Relaxed surfaces of Pt3Ag5Cu (Cmcm)

Miller indices refer to the conventional cell with roughly a = 2.8 Å, b = 14.7 Å, c = 13.9 Å. A slab's termination, or an adsorbate's site, needn't be the most stable one. Unless it was free, the lattice is the bulk crystal's, which may come from another functional.

A (001) slab (10 Ag, 2 Cu and 6 Pt atoms), relaxed in r2SCAN:
18
Lattice="2.8028 0 0 1.4014 7.3699 0 0 0 26.0886" pbc="T T F"
Ag 1.401 0.736 7.204
Ag 2.803 3.286 7.188
Pt 1.401 5.667 7.53
Pt 1.401 2.593 9.513
Ag 2.803 0.106 9.613
Cu 2.803 4.934 9.625
Pt 1.401 5.705 11.763
Ag 2.803 3.288 11.862
Ag 1.401 0.849 11.954
Ag 2.803 6.521 14.134
Ag 1.401 4.082 14.227
Pt 2.803 1.665 14.326
Cu 1.401 2.436 16.464
Ag 1.401 7.264 16.475
Pt 2.803 4.776 16.575
Pt 2.803 1.703 18.559
Ag 1.401 4.084 18.9
Ag 2.803 6.634 18.885

A (001) slab with O added as an adsorbate (30 Ag, 6 Cu, 1 O and 18 Pt atoms), relaxed in r2SCAN with the first 27 atoms held:
55
Lattice="-8.4083 0 0 -4.2042 -7.3699 0 0 0 26.0886" pbc="T T F"
Ag -9.81 -4.084 5.938
Ag -7.007 -4.084 5.938
Ag -4.204 -4.084 5.938
Ag -11.211 -6.634 5.954
Ag -8.408 -6.634 5.954
Ag -5.606 -6.634 5.954
Pt -8.408 -1.703 6.28
Pt -5.606 -1.703 6.28
Pt -2.803 -1.703 6.28
Pt -8.408 -4.776 8.263
Pt -5.606 -4.776 8.263
Pt -2.803 -4.776 8.263
Ag -9.81 -7.264 8.363
Ag -7.007 -7.264 8.363
Ag -4.204 -7.264 8.363
Cu -7.007 -2.436 8.375
Cu -4.204 -2.436 8.375
Cu -1.401 -2.436 8.375
Pt -8.408 -1.665 10.513
Pt -5.606 -1.665 10.513
Pt -2.803 -1.665 10.513
Ag -9.81 -4.082 10.612
Ag -7.007 -4.082 10.612
Ag -4.204 -4.082 10.612
Ag -11.211 -6.521 10.704
Ag -8.408 -6.521 10.704
Ag -5.606 -6.521 10.704
Ag -4.209 -0.852 12.886
Ag -1.396 -0.852 12.886
Ag -7.007 -0.845 12.899
Ag -8.405 -3.296 12.974
Ag -5.609 -3.296 12.974
Ag -2.803 -3.295 12.974
Pt -9.807 -5.704 13.094
Pt -7.007 -5.709 13.08
Pt -4.207 -5.704 13.094
Cu -11.211 -4.935 15.241
Cu -8.403 -4.929 15.237
Cu -5.611 -4.929 15.237
Ag -8.405 -0.071 15.25
Ag -5.609 -0.071 15.25
Ag -2.803 -0.119 15.211
Pt -9.803 -2.595 15.307
Pt -7.007 -2.561 15.316
Pt -4.211 -2.595 15.307
Pt -7.007 -5.697 17.295
Pt -9.693 -5.707 17.409
Pt -4.321 -5.707 17.409
Ag -8.4 -3.306 17.642
Ag -5.614 -3.306 17.642
Ag -2.803 -3.323 17.61
Ag -7.007 -0.88 17.644
Ag -4.184 -0.811 17.621
Ag -1.422 -0.811 17.621
O -11.211 -6.172 18.601

A (001) slab with OH added as an adsorbate (30 Ag, 6 Cu, 1 H, 1 O and 18 Pt atoms), relaxed in r2SCAN with the first 27 atoms held:
56
Lattice="-8.4083 0 0 -4.2042 -7.3699 0 0 0 26.0886" pbc="T T F"
Ag -9.81 -4.084 5.938
Ag -7.007 -4.084 5.938
Ag -4.204 -4.084 5.938
Ag -11.211 -6.634 5.954
Ag -8.408 -6.634 5.954
Ag -5.606 -6.634 5.954
Pt -8.408 -1.703 6.28
Pt -5.606 -1.703 6.28
Pt -2.803 -1.703 6.28
Pt -8.408 -4.776 8.263
Pt -5.606 -4.776 8.263
Pt -2.803 -4.776 8.263
Ag -9.81 -7.264 8.363
Ag -7.007 -7.264 8.363
Ag -4.204 -7.264 8.363
Cu -7.007 -2.436 8.375
Cu -4.204 -2.436 8.375
Cu -1.401 -2.436 8.375
Pt -8.408 -1.665 10.513
Pt -5.606 -1.665 10.513
Pt -2.803 -1.665 10.513
Ag -9.81 -4.082 10.612
Ag -7.007 -4.082 10.612
Ag -4.204 -4.082 10.612
Ag -11.211 -6.521 10.704
Ag -8.408 -6.521 10.704
Ag -5.606 -6.521 10.704
Ag -7.01 -0.826 12.912
Ag -4.201 -0.826 12.912
Ag -1.401 -0.825 12.909
Pt -9.81 -5.691 13.049
Ag -8.402 -3.265 12.953
Ag -5.606 -3.264 12.968
Ag -2.809 -3.265 12.953
Pt -7.007 -5.698 13.071
Pt -4.204 -5.698 13.071
Cu -8.425 -4.851 15.155
Cu -5.606 -4.864 15.157
Cu -2.786 -4.851 15.155
Ag -5.606 -0.046 15.236
Pt -9.81 -2.551 15.292
Pt -7.016 -2.537 15.326
Pt -4.195 -2.537 15.326
Ag -8.435 -0.064 15.296
Ag -2.776 -0.064 15.296
Pt -9.81 -5.503 17.25
Pt -7.014 -5.454 17.24
Pt -4.197 -5.454 17.24
Ag -8.368 -3.114 17.7
Ag -5.606 -3.091 17.677
Ag -2.843 -3.114 17.7
Ag -7.003 -0.542 17.655
Ag -4.209 -0.542 17.655
Ag -1.401 -0.294 17.987
O -1.401 -2.154 19.178
H -1.401 -2.236 20.135

A (001) slab with OH added as an adsorbate (30 Ag, 6 Cu, 1 H, 1 O and 18 Pt atoms), relaxed in r2SCAN with the first 27 atoms held:
56
Lattice="-8.4083 0 0 -4.2042 -7.3699 0 0 0 26.0886" pbc="T T F"
Ag -9.81 -4.084 5.938
Ag -7.007 -4.084 5.938
Ag -4.204 -4.084 5.938
Ag -11.211 -6.634 5.954
Ag -8.408 -6.634 5.954
Ag -5.606 -6.634 5.954
Pt -8.408 -1.703 6.28
Pt -5.606 -1.703 6.28
Pt -2.803 -1.703 6.28
Pt -8.408 -4.776 8.263
Pt -5.606 -4.776 8.263
Pt -2.803 -4.776 8.263
Ag -9.81 -7.264 8.363
Ag -7.007 -7.264 8.363
Ag -4.204 -7.264 8.363
Cu -7.007 -2.436 8.375
Cu -4.204 -2.436 8.375
Cu -1.401 -2.436 8.375
Pt -8.408 -1.665 10.513
Pt -5.606 -1.665 10.513
Pt -2.803 -1.665 10.513
Ag -9.81 -4.082 10.612
Ag -7.007 -4.082 10.612
Ag -4.204 -4.082 10.612
Ag -11.211 -6.521 10.704
Ag -8.408 -6.521 10.704
Ag -5.606 -6.521 10.704
Ag -7.005 -0.846 12.896
Ag -4.211 -0.845 12.897
Ag -1.403 -0.843 12.881
Ag -8.407 -3.284 12.984
Ag -5.611 -3.281 12.978
Ag -2.805 -3.286 12.982
Pt -9.81 -5.699 13.07
Pt -7.008 -5.699 13.076
Pt -4.202 -5.701 13.069
Cu -11.164 -4.935 15.221
Cu -8.452 -4.923 15.219
Cu -5.591 -4.894 15.189
Ag -8.412 -0.084 15.223
Ag -2.806 -0.085 15.222
Pt -9.811 -2.565 15.325
Pt -7.019 -2.568 15.343
Pt -4.215 -2.553 15.31
Ag -5.615 -0.032 15.268
Pt -6.959 -5.627 17.281
Pt -4.212 -5.626 17.292
Pt -9.8 -5.626 17.391
Ag -2.833 -3.207 17.639
Ag -7.009 -0.693 17.646
Ag -4.188 -0.694 17.645
Ag -1.396 -0.686 17.64
Ag -8.376 -3.205 17.699
Ag -5.595 -3.235 17.664
O -9.494 -4.693 19.219
H -8.81 -5.188 19.686
